Relaxed point defects in Cd2Cu3In3Si4S16 (P-4)

Each is one defect in a periodic cell, named by the atoms that it adds and removes. Nearby atoms may have rearranged, and its site needn't be the most stable one. Unless it was free, the lattice is the bulk crystal's, which may come from another functional.

One S vacancy (Cd8Cu12In12S63Si16, charge +2), loosely relaxed in r2SCAN:
111
Lattice="11.3466 0 0 0 11.3466 0 0 0 19.5615" pbc="T T T"
Cd 8.527 8.531 0.049
S 1.334 1.491 1.517
S 6.977 1.47 1.499
S 4.396 4.132 1.527
S 10.054 4.106 1.504
S 1.319 7.193 1.525
S 6.93 7.22 1.543
S 4.326 9.857 1.529
S 10.094 9.848 1.556
Si 0.017 2.8 2.542
Si 5.701 2.801 2.54
Si 0.029 8.503 2.581
Si 5.643 8.565 2.563
S 7.142 3.985 3.603
S 1.379 4.067 3.618
S 9.95 7.303 3.638
S 4.329 1.647 3.707
S 10.025 1.588 3.683
S 4.308 7.295 3.693
S 7.031 9.738 3.677
S 1.411 9.642 3.768
In 5.83 5.651 4.795
Cu 2.801 2.837 4.931
In 11.262 5.612 4.854
In 5.677 -0.001 4.982
Cu 8.561 2.795 4.983
Cu 8.515 8.529 4.971
In 0.051 11.342 5.005
Cu 2.799 8.25 5.157
S 3.973 4.508 6.135
S 1.63 1.437 6.331
S 7.291 1.381 6.29
S 9.762 4.273 6.314
S 7.293 7.035 6.251
S 4.019 9.993 6.299
S 9.736 9.969 6.287
S 1.315 7.083 6.471
Si 3.209 6.317 6.804
Si 8.5 5.658 7.342
Si 2.834 0.036 7.397
Si 8.509 11.344 7.355
S 9.901 1.213 8.426
S 7.129 4.417 8.402
S 9.831 6.938 8.434
S 4.232 1.273 8.465
S 4.228 6.958 8.501
S 1.444 10.174 8.474
S 7.119 10.157 8.46
In 8.512 2.803 9.716
Cu 5.718 5.625 9.726
Cu 5.677 0.053 9.799
In 8.454 8.539 9.78
In 2.784 8.567 9.797
Cu 11.258 11.294 9.759
Cu 10.878 5.98 10.129
In 3.298 2.079 10.602
S 6.848 7.121 11.05
S 6.928 1.495 11.124
S 10.104 4.147 11.069
S 4.494 4.208 11.077
S 1.212 7.114 11.092
S 4.452 9.899 11.087
S 10.09 9.86 11.107
S 1.077 1.349 11.166
Si 11.318 2.836 12.241
Si 5.811 2.963 12.211
Si 5.652 8.49 12.173
Si 11.324 8.492 12.19
S 4.34 1.715 13.214
S 1.37 4.072 13.244
S 4.274 7.277 13.247
S 9.947 7.256 13.247
S 7.054 9.697 13.227
S 9.925 1.641 13.311
S 7.14 4.14 13.327
S 1.352 9.698 13.27
In 5.684 11.298 14.55
Cu 2.824 2.865 14.565
In 5.667 5.716 14.62
In 11.33 5.672 14.603
Cu 2.813 8.478 14.572
Cu 8.507 8.488 14.567
In 11.323 11.338 14.571
Cu 8.51 2.847 14.66
S 1.618 1.366 15.839
S 4.041 9.973 15.835
S 7.253 1.347 15.877
S 4.06 4.306 15.877
S 9.745 4.312 15.938
S 1.602 7.033 15.893
S 7.293 7.063 15.913
S 9.715 9.96 15.867
Si 2.834 0.004 16.945
Si 2.831 5.667 16.981
Si 8.507 5.686 17.009
Si 8.496 11.324 16.967
S 4.15 1.304 17.989
S 9.812 1.295 17.994
S 1.53 4.358 18.032
S 7.188 4.368 18.03
S 4.146 6.982 18.014
S 1.523 10.041 17.988
S 7.204 10.012 18.031
S 9.812 6.989 18.067
Cd 0.007 0.005 19.514
Cd 2.853 2.824 19.545
Cd 8.497 2.811 19.532
Cd 5.666 5.679 19.543
Cd 2.828 8.517 19.531
Cd 5.653 11.326 19.51
Cd 0.005 5.664 19.555

One S vacancy (Cd8Cu12In12S63Si16, charge -2), loosely relaxed in r2SCAN:
111
Lattice="11.3466 0 0 0 11.3466 0 0 0 19.5615" pbc="T T T"
Cd 5.682 0.015 0.036
Cd 2.839 2.827 0.022
Cd 8.469 2.822 0.041
Cd 5.661 5.664 0.043
Cd 2.833 8.514 0.002
S 1.278 1.539 1.536
S 10.022 4.146 1.538
S 1.262 7.215 1.503
S 6.974 7.202 1.543
S 4.384 9.796 1.537
S 10.006 9.835 1.479
S 6.918 1.574 1.612
S 4.332 4.157 1.565
Si 11.326 2.844 2.616
Si 5.666 8.485 2.64
Si 11.299 8.531 2.557
Si 5.607 2.874 2.7
S 9.932 7.295 3.626
S 1.326 9.786 3.589
S 9.966 1.616 3.704
S 1.334 4.059 3.713
S 4.292 7.262 3.704
S 7.001 9.741 3.723
S 4.25 1.65 3.792
S 6.883 4.11 3.864
Cu 2.802 8.563 4.876
Cu 8.486 2.869 4.985
In 11.331 5.739 5.012
Cu 8.467 8.478 4.984
In 11.345 11.33 5.041
In 5.635 0.015 5.101
Cu 2.772 2.89 5.123
In 5.415 5.644 5.316
S 1.531 7.225 6.178
S 7.345 1.353 6.318
S 9.743 4.293 6.296
S 7.285 7.016 6.325
S 4.01 9.919 6.262
S 9.724 9.911 6.298
S 1.606 1.327 6.355
S 3.684 4.381 6.593
Si 8.527 5.66 7.409
Si 2.89 11.314 7.443
Si 8.535 11.3 7.407
Si 2.352 5.85 7.698
S 4.263 1.15 8.459
S 9.915 1.148 8.499
S 7.127 4.474 8.492
S 9.958 6.784 8.504
S 4.119 6.954 8.454
S 1.482 10.117 8.522
S 7.158 10.091 8.486
Cu 0.668 5.502 9.28
In 2.469 3.055 9.379
In 8.567 8.442 9.731
Cu 5.721 0.006 9.776
In 8.572 2.864 9.751
Cu 5.573 5.709 9.773
Cu 0.055 0.027 9.871
In 2.899 8.566 9.85
S 10.469 4.157 10.769
S 4.449 4.186 11.046
S 1.261 7.081 11.036
S 6.956 1.492 11.073
S 6.877 7.145 11.052
S 10.156 9.817 11.088
S 4.501 9.953 11.158
S 1.338 1.294 11.27
Si 0.101 2.757 12.079
Si 5.689 2.896 12.089
Si 0.022 8.415 12.134
Si 5.718 8.533 12.165
S 4.358 1.656 13.244
S 9.944 1.708 13.211
S 1.412 4.018 13.243
S 7.114 4.066 13.22
S 9.974 7.221 13.239
S 4.338 7.31 13.254
S 1.377 9.627 13.262
S 7.102 9.712 13.283
In 0.017 0.037 14.386
In 5.702 0.026 14.506
In 0.031 5.613 14.515
In 5.705 5.647 14.486
Cu 2.875 2.826 14.557
Cu 8.524 2.877 14.57
Cu 2.875 8.485 14.577
Cu 8.564 8.474 14.578
S 1.622 1.346 15.829
S 9.76 10.034 15.825
S 7.301 1.392 15.866
S 4.09 4.311 15.866
S 9.755 4.304 15.909
S 1.628 7.011 15.864
S 7.294 7.023 15.868
S 4.083 9.992 15.855
Si 8.529 0.025 16.938
Si 2.839 11.342 16.937
Si 2.857 5.662 16.958
Si 8.514 5.671 16.969
S 4.131 1.288 18.042
S 9.804 1.323 18.05
S 1.551 4.359 18.031
S 4.146 6.962 18.048
S 9.812 6.979 18.035
S 1.536 10.047 18.019
S 7.207 10.085 18.017
S 7.204 4.385 18.057
Cd 0.006 0.008 19.544
Cd 11.337 5.648 19.548
Cd 8.467 8.507 19.539

One S vacancy (Cd8Cu12In12S63Si16, charge +1, atomic moments summing to 0.6 μB), loosely relaxed in r2SCAN:
111
Lattice="11.3466 0 0 0 11.3466 0 0 0 19.5615" pbc="T T T"
Cd 0.001 5.662 0
Cd 8.552 8.542 0.019
S 1.331 1.505 1.528
S 6.981 1.471 1.494
S 4.402 4.121 1.509
S 10.054 4.109 1.507
S 1.308 7.198 1.513
S 6.981 7.226 1.492
S 4.349 9.862 1.5
S 10.083 9.842 1.558
Si 5.705 2.8 2.547
Si 5.662 8.54 2.518
Si 0.016 2.814 2.567
Si 0.019 8.496 2.594
S 4.31 7.254 3.543
S 7.128 4.001 3.598
S 1.369 4.069 3.647
S 9.96 7.27 3.638
S 4.321 1.65 3.698
S 10.016 1.589 3.681
S 7.03 9.713 3.665
S 1.408 9.638 3.752
In 5.73 5.618 4.815
In 11.319 5.647 4.95
Cu 8.549 2.805 4.978
Cu 2.823 2.868 4.972
Cu 8.515 8.494 4.965
In 0.046 11.322 4.99
In 5.669 11.333 4.958
Cu 2.884 8.26 5.115
S 3.99 4.468 6.211
S 7.26 7.013 6.232
S 1.625 1.414 6.313
S 7.285 1.371 6.273
S 9.733 4.278 6.317
S 4.028 9.992 6.289
S 9.719 9.959 6.281
S 1.335 7.051 6.501
Si 3.382 6.469 6.674
Si 8.466 5.656 7.34
Si 8.498 11.338 7.348
Si 2.836 0.028 7.384
S 9.889 1.206 8.425
S 4.235 1.284 8.431
S 7.108 4.422 8.429
S 9.804 6.943 8.425
S 1.462 10.181 8.498
S 7.106 10.167 8.472
S 4.159 6.861 8.632
In 8.504 2.81 9.702
Cu 5.629 0.058 9.808
Cu 5.719 5.62 9.779
In 2.797 8.528 9.778
In 8.439 8.534 9.77
Cu 11.25 11.293 9.758
Cu 10.86 5.991 10.115
In 3.323 2.047 10.582
S 6.924 1.489 11.122
S 10.106 4.148 11.061
S 4.492 4.184 11.102
S 1.182 7.127 11.101
S 6.864 7.127 11.091
S 4.429 9.901 11.109
S 10.074 9.865 11.107
S 1.081 1.354 11.151
Si 11.326 2.839 12.225
Si 5.809 2.948 12.223
Si 5.653 8.505 12.177
Si 11.309 8.5 12.19
S 4.348 1.706 13.243
S 1.37 4.073 13.243
S 7.047 9.715 13.244
S 9.932 1.647 13.304
S 7.138 4.138 13.333
S 4.274 7.291 13.256
S 9.936 7.27 13.263
S 1.345 9.704 13.271
Cu 2.821 2.865 14.564
In 5.667 5.723 14.613
In 11.332 5.68 14.591
Cu 2.811 8.491 14.574
Cu 8.495 8.499 14.573
In 5.684 11.307 14.574
In 11.324 11.345 14.562
Cu 8.516 2.848 14.657
S 1.615 1.367 15.841
S 4.037 9.976 15.85
S 7.264 1.358 15.888
S 4.059 4.31 15.873
S 9.75 4.315 15.929
S 1.604 7.035 15.889
S 7.292 7.063 15.916
S 9.72 9.97 15.864
Si 2.826 0.006 16.952
Si 2.832 5.669 16.978
Si 8.513 5.686 17.003
Si 8.508 11.334 16.969
S 4.142 1.312 17.985
S 9.823 1.293 18.007
S 1.53 4.361 18.027
S 7.198 4.371 18.029
S 4.141 6.977 18.019
S 9.83 6.987 18.044
S 1.519 10.047 17.998
S 7.209 10.024 18.019
Cd 0.012 0.004 19.548
Cd 8.503 2.815 19.543
Cd 2.829 8.52 19.544
Cd 5.659 11.34 19.502
Cd 2.844 2.826 19.552
Cd 5.674 5.682 19.552

One S vacancy (Cd8Cu12In12S63Si16, charge -1, atomic moments summing to 0.7 μB), relaxed in r2SCAN:
111
Lattice="11.3466 0 0 0 11.3466 0 0 0 19.5615" pbc="T T T"
Cd 5.673 0.004 0.034
Cd 2.826 2.827 0.006
Cd 8.471 2.82 0.018
Cd 5.661 5.663 0.017
Cd 2.822 8.507 0.001
Cd 8.465 8.501 0.007
S 1.27 1.543 1.541
S 10.015 4.149 1.527
S 4.326 4.161 1.547
S 1.266 7.216 1.529
S 4.36 9.799 1.546
S 10.013 9.832 1.511
S 6.914 1.575 1.593
S 6.944 7.196 1.558
Si 11.313 2.85 2.607
Si 5.64 8.487 2.643
Si 11.303 8.524 2.586
Si 5.6 2.873 2.67
S 9.931 7.284 3.647
S 9.945 1.632 3.704
S 1.319 4.074 3.705
S 4.263 7.279 3.74
S 6.994 9.735 3.717
S 1.316 9.759 3.671
S 4.237 1.65 3.761
S 6.891 4.109 3.828
In 5.635 0.022 5.049
In 11.31 0.007 5.037
Cu 8.467 2.876 4.986
In 11.313 5.723 5.023
Cu 8.465 8.477 4.982
Cu 2.787 8.553 4.984
Cu 2.758 2.882 5.076
In 5.45 5.644 5.25
S 7.307 1.369 6.314
S 9.717 4.295 6.309
S 7.257 7.031 6.319
S 1.519 7.154 6.289
S 9.698 9.928 6.3
S 4.011 9.984 6.311
S 1.568 1.376 6.357
S 3.745 4.344 6.539
Si 2.833 0.021 7.442
Si 8.495 5.675 7.403
Si 8.503 11.317 7.396
Si 2.474 5.761 7.676
S 4.179 1.236 8.51
S 9.895 1.163 8.481
S 7.106 4.465 8.479
S 9.897 6.794 8.51
S 4.137 6.93 8.472
S 1.462 10.125 8.501
S 7.131 10.113 8.483
Cu 0.915 5.137 9.343
In 2.618 3.045 9.594
In 8.577 2.886 9.725
In 8.549 8.472 9.728
Cu 0.036 0.019 9.836
Cu 5.702 0.053 9.773
Cu 5.619 5.711 9.774
In 2.891 8.575 9.826
S 10.518 4.163 10.736
S 1.257 7.095 10.989
S 6.969 1.504 11.061
S 4.472 4.212 11.075
S 6.889 7.159 11.057
S 10.148 9.836 11.076
S 4.495 9.953 11.133
S 1.357 1.338 11.169
Si 0.122 2.773 12.078
Si 5.712 2.876 12.113
Si 0.018 8.421 12.106
Si 5.711 8.539 12.16
S 4.368 1.649 13.248
S 9.981 1.696 13.189
S 1.427 4.02 13.242
S 7.115 4.072 13.222
S 9.98 7.224 13.216
S 4.331 7.319 13.246
S 1.375 9.642 13.231
S 7.102 9.719 13.266
In 0.005 0.006 14.434
In 5.708 0.01 14.527
In 0.033 5.627 14.517
In 5.701 5.666 14.502
Cu 2.878 2.815 14.566
Cu 8.555 2.88 14.562
Cu 2.861 8.499 14.567
Cu 8.558 8.468 14.559
S 1.62 1.338 15.827
S 7.325 1.382 15.85
S 9.752 10.007 15.833
S 4.088 4.313 15.863
S 9.769 4.31 15.906
S 1.624 7.02 15.856
S 7.301 7.029 15.864
S 4.081 9.986 15.857
Si 8.531 0.013 16.949
Si 2.84 11.337 16.944
Si 2.856 5.672 16.953
Si 8.519 5.675 16.968
S 4.133 1.288 18.037
S 9.816 1.31 18.045
S 1.545 4.373 18.021
S 7.203 4.381 18.035
S 4.145 6.976 18.036
S 9.808 6.984 18.043
S 1.53 10.043 18.016
S 7.209 10.074 18.024
Cd 11.343 5.662 19.554
Cd 0.006 11.343 19.556

One Cu vacancy (Cd8Cu11In12S64Si16, charge -1), relaxed in r2SCAN:
111
Lattice="11.3466 0 0 0 11.3466 0 0 0 19.5615" pbc="T T T"
Cd 2.835 2.828 0
Cd 0 5.671 0.004
Cd 8.512 8.513 0
Cd 0.001 11.345 -0.002
S 1.298 1.527 1.532
S 6.972 1.528 1.52
S 4.371 4.144 1.523
S 10.046 4.14 1.532
S 1.299 7.204 1.532
S 6.975 7.2 1.523
S 4.374 9.816 1.52
S 10.048 9.817 1.531
Si -0.001 2.833 2.603
Si 5.671 2.835 2.587
Si 0 8.511 2.603
Si 5.675 8.509 2.586
S 4.305 1.613 3.67
S 9.991 1.608 3.699
S 1.364 4.057 3.692
S 7.036 4.055 3.68
S 4.311 7.288 3.68
S 9.983 7.285 3.692
S 1.356 9.734 3.699
S 7.041 9.731 3.671
Cu 2.841 2.83 4.983
Cu 8.504 2.827 4.984
In 0 5.67 5.029
In 5.673 5.671 5.012
Cu 2.842 8.515 4.984
Cu 8.506 8.513 4.982
In 5.673 11.345 5
In 0 11.345 5.063
S 1.654 1.363 6.305
S 7.274 1.378 6.295
S 4.052 4.295 6.298
S 9.717 4.286 6.303
S 7.296 7.047 6.298
S 1.631 7.054 6.304
S 4.073 9.964 6.294
S 9.691 9.979 6.305
Si 8.493 0.023 7.421
Si 2.841 5.671 7.397
Si 8.507 5.669 7.396
Si 2.854 11.32 7.42
S 4.242 1.234 8.455
S 9.869 1.158 8.518
S 7.14 4.447 8.48
S 1.471 4.451 8.469
S 4.207 6.895 8.48
S 9.875 6.891 8.469
S 7.105 10.107 8.456
S 1.477 10.186 8.518
In 2.817 2.793 9.796
In 8.555 2.81 9.756
Cu -0.001 5.669 9.775
Cu 5.674 5.671 9.777
In 2.792 8.531 9.756
In 8.534 8.55 9.799
Cu 5.674 11.344 9.778
S 1.161 1.482 11.039
S 10.187 9.865 11.04
S 6.896 1.468 11.088
S 4.452 4.207 11.08
S 10.11 4.239 11.104
S 1.239 7.1 11.103
S 6.896 7.136 11.08
S 4.451 9.873 11.087
Si 0.026 2.854 12.14
Si 11.321 8.487 12.134
Si 5.674 2.837 12.159
Si 5.673 8.505 12.159
S 4.291 1.63 13.256
S 9.98 1.653 13.253
S 7.051 4.048 13.261
S 1.383 4.072 13.266
S 4.297 7.294 13.262
S 9.967 7.27 13.266
S 1.365 9.687 13.25
S 7.057 9.712 13.256
In 5.674 5.671 14.543
In 0.001 11.344 14.491
In 5.674 11.344 14.527
Cu 2.831 2.841 14.57
Cu 8.516 2.839 14.573
In 0.001 5.67 14.559
Cu 2.832 8.505 14.572
Cu 8.519 8.502 14.569
S 1.609 1.355 15.859
S 7.286 1.361 15.868
S 4.06 4.31 15.879
S 9.734 4.302 15.89
S 1.614 7.041 15.89
S 7.288 7.034 15.878
S 4.061 9.981 15.868
S 9.74 9.988 15.859
Si 2.839 5.674 16.969
Si 8.508 5.668 16.969
Si 2.832 11.345 16.953
Si 8.515 11.344 16.952
S 4.139 1.299 18.024
S 9.818 1.296 18.028
S 1.533 4.372 18.037
S 7.202 4.367 18.036
S 4.146 6.975 18.035
S 9.814 6.97 18.037
S 1.53 10.046 18.029
S 7.21 10.043 18.024
Cd 5.675 11.345 19.547
Cd 8.517 2.832 19.558
Cd 5.673 5.671 19.559
Cd 2.831 8.51 19.559

One Cd vacancy (Cd7Cu12In12S64Si16, charge -2), relaxed in r2SCAN:
111
Lattice="11.3466 0 0 0 11.3466 0 0 0 19.5615" pbc="T T T"
Cd 0 5.673 0.024
Cd 2.73 2.684 0.061
Cd 8.618 8.665 0.062
S 1.067 1.445 1.392
S 10.28 9.901 1.393
S 6.978 1.542 1.503
S 4.351 4.116 1.487
S 6.996 7.232 1.486
S 4.369 9.806 1.501
S 10.001 4.18 1.553
S 1.346 7.166 1.553
Si 0.004 2.812 2.507
Si 5.666 2.833 2.542
Si 5.68 8.515 2.541
Si 11.344 8.533 2.507
S 4.295 1.627 3.67
S 9.966 1.658 3.697
S 1.36 4.04 3.658
S 7.024 4.049 3.673
S 4.323 7.298 3.674
S 9.986 7.307 3.658
S 1.381 9.689 3.697
S 7.051 9.72 3.67
In 0.001 0.001 4.88
In 5.674 0 4.941
In 0 5.674 4.917
Cu 2.821 2.841 4.971
Cu 8.501 2.853 4.985
In 5.674 5.672 4.963
Cu 2.846 8.494 4.985
Cu 8.525 8.506 4.972
S 1.609 1.363 6.278
S 7.282 1.375 6.295
S 4.055 4.296 6.295
S 9.733 4.312 6.293
S 1.615 7.035 6.294
S 7.292 7.051 6.295
S 4.066 9.972 6.295
S 9.738 9.987 6.277
Si 2.831 0 7.356
Si 8.515 0 7.357
Si 2.832 5.667 7.372
Si 8.516 5.68 7.371
S 4.203 1.212 8.467
S 9.886 1.215 8.463
S 1.465 4.45 8.477
S 7.143 4.464 8.472
S 4.205 6.884 8.472
S 9.881 6.897 8.477
S 1.461 10.132 8.462
S 7.143 10.136 8.469
Cu 0 0 9.778
Cu 5.673 0.001 9.775
In 2.838 2.829 9.783
In 8.517 2.836 9.769
Cu 0 5.674 9.778
Cu 5.674 5.674 9.778
In 2.83 8.512 9.77
In 8.51 8.518 9.784
S 1.217 1.463 11.095
S 6.898 1.465 11.082
S 4.463 4.203 11.088
S 10.134 4.202 11.088
S 1.213 7.144 11.088
S 6.883 7.145 11.088
S 4.448 9.884 11.082
S 10.13 9.885 11.095
Si 0.001 2.833 12.198
Si 5.681 2.831 12.186
Si 0.001 8.515 12.196
Si 5.666 8.519 12.185
S 4.313 1.615 13.266
S 9.986 1.61 13.278
S 1.376 4.065 13.264
S 7.052 4.055 13.264
S 4.297 7.293 13.263
S 9.972 7.283 13.263
S 1.362 9.737 13.278
S 7.036 9.733 13.266
In 5.674 0.001 14.639
Cu 2.854 2.847 14.569
Cu 8.507 2.821 14.582
In 0.001 5.674 14.613
In 5.673 5.674 14.592
Cu 2.842 8.526 14.581
Cu 8.494 8.502 14.569
In 0.001 0 14.67
S 1.654 1.382 15.859
S 7.309 1.359 15.901
S 4.051 4.324 15.886
S 9.724 4.295 15.888
S 7.297 7.023 15.886
S 1.624 7.053 15.889
S 4.039 9.988 15.901
S 9.693 9.966 15.861
Si 8.539 0.005 17.049
Si 2.832 5.682 17.012
Si 8.516 5.666 17.013
Si 2.809 11.344 17.047
S 4.175 1.346 18.005
S 7.172 10.001 18.005
S 7.237 4.349 18.072
S 1.542 4.368 18.051
S 4.111 6.999 18.072
S 9.806 6.98 18.053
S 9.909 1.067 18.163
S 1.441 10.281 18.163
Cd 5.674 0.001 19.528
Cd 8.671 2.727 19.495
Cd 2.677 8.619 19.495
Cd 5.674 5.673 19.555

One Si vacancy (Cd8Cu12In12S64Si15, charge -4), relaxed in r2SCAN:
111
Lattice="11.3466 0 0 0 11.3466 0 0 0 19.5615" pbc="T T T"
Cd 2.838 2.861 0.003
S 1.293 1.523 1.523
S 6.943 1.533 1.523
S 4.406 4.14 1.531
S 10.055 4.15 1.522
S 1.288 7.226 1.471
S 7 7.222 1.542
S 4.357 9.804 1.537
S 10.063 9.798 1.473
Si 0 2.836 2.587
Si 5.675 2.834 2.629
Si 0.002 8.511 2.569
Si 5.676 8.513 2.604
S 4.329 1.615 3.74
S 9.987 1.6 3.67
S 7.021 4.049 3.745
S 1.36 4.067 3.674
S 4.327 7.252 3.681
S 9.987 7.317 3.694
S 1.364 9.701 3.697
S 7.023 9.771 3.685
In 0.024 0.001 5.026
Cu 2.808 2.842 5
Cu 8.542 2.816 5.002
In 11.322 5.669 5.027
Cu 2.846 8.455 4.985
Cu 8.506 8.562 4.983
In 5.702 0.019 5.131
In 5.643 5.652 5.126
S 1.627 1.355 6.298
S 9.717 4.314 6.295
S 1.64 6.979 6.322
S 7.31 7.072 6.259
S 4.036 9.946 6.265
S 9.706 10.037 6.322
S 7.341 1.412 6.382
S 4.004 4.257 6.376
Si 2.905 0.024 7.438
Si 8.437 5.646 7.434
Si 8.55 0.056 7.519
Si 2.795 5.61 7.518
S 9.876 6.966 8.348
S 1.467 10.049 8.351
S 4.131 1.266 8.494
S 7.208 4.405 8.487
S 4.171 6.874 8.527
S 7.175 10.141 8.532
S 9.93 1.245 8.643
S 1.417 4.42 8.643
Cu 5.771 5.67 9.677
Cu 5.569 11.341 9.678
Cu 11.218 5.725 9.768
In 2.796 8.546 9.805
In 8.549 8.466 9.806
Cu 0.13 11.291 9.772
In 9.211 2.173 10.924
In 2.127 3.493 10.936
S 6.8 1.458 11.008
S 4.536 4.223 11.018
S 1.52 1.128 11.115
S 9.815 4.539 11.101
S 1.166 7.146 11.054
S 6.89 7.131 11.086
S 4.453 9.884 11.086
S 10.184 9.861 11.053
Si 5.671 2.839 12.131
Si 0 8.501 12.222
Si 5.673 8.509 12.167
S 9.648 1.334 13.237
S 1.684 4.335 13.247
S 4.309 1.682 13.301
S 7.037 3.997 13.298
S 4.294 7.299 13.253
S 9.967 7.372 13.345
S 1.384 9.636 13.337
S 7.053 9.721 13.25
In 0.656 0.695 13.424
In 10.669 4.953 13.411
In 5.715 0.036 14.519
In 5.634 5.641 14.524
Cu 8.448 2.704 14.593
Cu 2.9 2.976 14.6
Cu 2.841 8.409 14.677
Cu 8.513 8.614 14.675
S 1.593 1.408 15.705
S 9.753 4.264 15.71
S 1.576 6.938 15.834
S 7.296 7.009 15.818
S 4.055 10.016 15.816
S 9.78 10.095 15.815
S 7.19 1.359 16.005
S 4.155 4.32 16.004
Si 2.784 0.032 16.833
Si 8.565 5.645 16.835
Si 2.821 5.748 16.92
Si 8.534 11.28 16.91
S 9.852 6.952 17.937
S 1.5 10.071 17.939
S 4.064 1.285 18.014
S 9.783 1.302 18.035
S 1.572 4.376 18.041
S 7.283 4.393 18.018
S 4.175 6.977 18.078
S 7.187 10.043 18.067
Cd 0.001 0.014 19.487
Cd 0.003 5.662 19.488
Cd 5.721 5.677 19.542
Cd 8.529 8.466 19.472
Cd 2.825 8.558 19.472
Cd 5.634 11.343 19.526
Cd 8.515 2.814 19.558

One In vacancy (Cd8Cu12In11S64Si16, charge -3), relaxed in r2SCAN:
111
Lattice="11.3466 0 0 0 11.3466 0 0 0 19.5615" pbc="T T T"
Cd 2.838 2.835 0
Cd 5.666 5.681 0.021
Cd 2.838 8.508 0.004
Cd 8.512 8.508 0
Cd 0.009 11.335 0.021
S 1.301 1.541 1.534
S 6.973 1.53 1.522
S 4.373 4.129 1.535
S 10.05 4.141 1.522
S 1.285 7.196 1.509
S 6.98 7.216 1.535
S 4.391 9.823 1.508
S 10.041 9.802 1.536
Si 5.677 2.828 2.617
Si 11.345 2.843 2.618
Si 5.681 8.526 2.609
Si 11.341 8.492 2.61
S 4.323 1.606 3.704
S 9.992 1.603 3.691
S 1.352 4.064 3.705
S 7.03 4.068 3.69
S 4.311 7.282 3.65
S 10.007 7.265 3.719
S 1.364 9.735 3.652
S 7.014 9.753 3.718
Cu 2.839 8.509 4.944
Cu 2.838 2.835 5
Cu 8.511 2.835 4.976
Cu 8.51 8.509 4.981
In 0.053 0.007 5.061
In 5.632 0.004 5.143
In 0.042 5.666 5.142
In 5.622 5.663 5.059
S 1.649 1.366 6.312
S 7.335 1.378 6.309
S 4.026 4.303 6.31
S 9.686 4.294 6.309
S 1.672 7.089 6.29
S 7.285 7.052 6.292
S 4.003 9.927 6.291
S 9.734 9.966 6.292
Si 8.543 0.002 7.412
Si 8.476 5.67 7.411
Si 2.924 0.051 7.479
Si 2.75 5.618 7.477
S 4.208 1.293 8.445
S 1.466 4.378 8.446
S 9.911 1.2 8.501
S 7.109 4.472 8.503
S 4.197 6.867 8.486
S 9.87 6.879 8.469
S 7.15 10.139 8.47
S 1.476 10.151 8.49
Cu 5.619 0.058 9.693
Cu 0.052 5.615 9.689
In 8.51 2.835 9.802
In 2.839 8.509 9.756
In 8.51 8.509 9.772
Cu 0.053 0.053 9.866
Cu 5.62 5.618 9.86
S 1.29 1.463 11.111
S 6.871 1.473 11.074
S 4.389 4.213 11.117
S 10.15 4.198 11.074
S 1.204 7.106 11.058
S 6.887 7.152 11.086
S 4.47 9.914 11.06
S 10.135 9.866 11.086
Si 0.049 2.745 12.079
Si 5.628 2.926 12.081
Si 5.676 8.546 12.139
Si 11.344 8.472 12.141
S 1.364 4.02 13.25
S 1.372 9.679 13.25
S 4.311 1.652 13.25
S 9.927 1.669 13.275
S 7.097 4.001 13.277
S 4.303 7.338 13.25
S 9.965 7.281 13.268
S 7.055 9.736 13.265
In 0.005 0.039 14.416
In 5.671 5.632 14.415
In 5.667 0.051 14.496
In 0.009 5.62 14.498
Cu 2.836 2.837 14.551
Cu 8.514 2.835 14.624
Cu 2.838 8.509 14.575
Cu 8.51 8.509 14.573
S 7.267 7.014 15.844
S 9.754 10.003 15.843
S 1.607 1.35 15.855
S 7.28 1.362 15.915
S 4.07 4.32 15.854
S 9.744 4.308 15.916
S 1.607 7.027 15.867
S 4.07 9.991 15.867
Si 2.848 5.674 16.938
Si 8.496 5.68 16.949
Si 2.83 11.343 16.939
Si 8.527 11.338 16.949
S 4.129 1.3 18.025
S 1.548 4.372 18.025
S 4.141 6.971 18.038
S 9.804 6.98 18.027
S 1.536 10.047 18.038
S 7.22 10.037 18.026
S 9.823 1.282 18.052
S 7.201 4.389 18.052
Cd 5.684 0.007 19.535
Cd 11.34 5.663 19.535
Cd 8.512 2.835 19.557
